Relaxed crystal structures

VF4 (P21/c), relaxed in r2SCANh:
{"group": "P2_1/c", "cell": {"a": 5.485, "b": 5.06, "c": 5.335, "beta": 120.46}, "sites": [["V", "2a", 0, 0, 0], ["F", "4e", 0.9109, 0.1986, 0.2497], ["F", "4e", 0.3451, 0.1055, 0.1982]]}

NiVF8 (P-1), relaxed in r2SCAN+U:
{"group": "P-1", "cell": {"a": 4.946, "b": 5.02, "c": 10.678, "alpha": 80.03, "beta": 89.96, "gamma": 89.33}, "sites": [["Ni", "1a", 0, 0, 0], ["Ni", "1e", 0.5, 0.5, 0], ["V", "2i", 0.2384, 0.6204, 0.3112], ["F", "2i", 0.038, 0.5738, 0.7124], ["F", "2i", 0.1034, 0.8778, 0.1802], ["F", "2i", 0.1082, 0.7695, 0.4289], ["F", "2i", 0.2026, 0.6954, 0.9498], ["F", "2i", 0.3344, 0.2093, 0.9648], ["F", "2i", 0.3773, 0.4275, 0.1593], ["F", "2i", 0.3976, 0.3483, 0.4027], ["F", "2i", 0.4619, 0.2035, 0.7128]]}

CuVF8 (P2/c), relaxed in r2SCAN+U:
{"group": "P2/c", "cell": {"a": 4.558, "b": 11.057, "c": 4.985, "beta": 88.57}, "sites": [["Cu", "2e", 0, 0.0685, 0.25], ["V", "2f", 0.5, 0.3191, 0.25], ["F", "4g", 0.2197, 0.9462, 0.4223], ["F", "4g", 0.254, 0.1867, 0.3921], ["F", "4g", 0.6984, 0.2968, 0.5375], ["F", "4g", 0.7361, 0.4211, 0.1055]]}

NiVF8 (P2/c), relaxed in r2SCAN+U:
{"group": "P2/c", "cell": {"a": 4.525, "b": 10.911, "c": 5.071, "beta": 89.11}, "sites": [["Ni", "2e", 0, 0.0668, 0.25], ["V", "2f", 0.5, 0.318, 0.25], ["F", "4g", 0.2191, 0.9499, 0.4011], ["F", "4g", 0.2477, 0.1844, 0.3871], ["F", "4g", 0.6953, 0.2944, 0.5357], ["F", "4g", 0.7379, 0.4218, 0.1115]]}

NiVF8 (Pc), relaxed in r2SCAN+U:
{"group": "Pc", "cell": {"a": 4.57, "b": 11.094, "c": 4.95, "beta": 91.39}, "sites": [["Ni", "2a", 0, 0.0677, 0], ["V", "2a", 0.4916, 0.3197, 0.9874], ["F", "2a", 0.2159, 0.0651, 0.3058], ["F", "2a", 0.2301, 0.178, 0.8434], ["F", "2a", 0.2458, 0.413, 0.8232], ["F", "2a", 0.2725, 0.304, 0.2648], ["F", "2a", 0.6696, 0.2903, 0.689], ["F", "2a", 0.718, 0.4278, 0.1153], ["F", "2a", 0.7207, 0.1934, 0.1294], ["F", "2a", 0.7869, 0.0472, 0.6749]]}
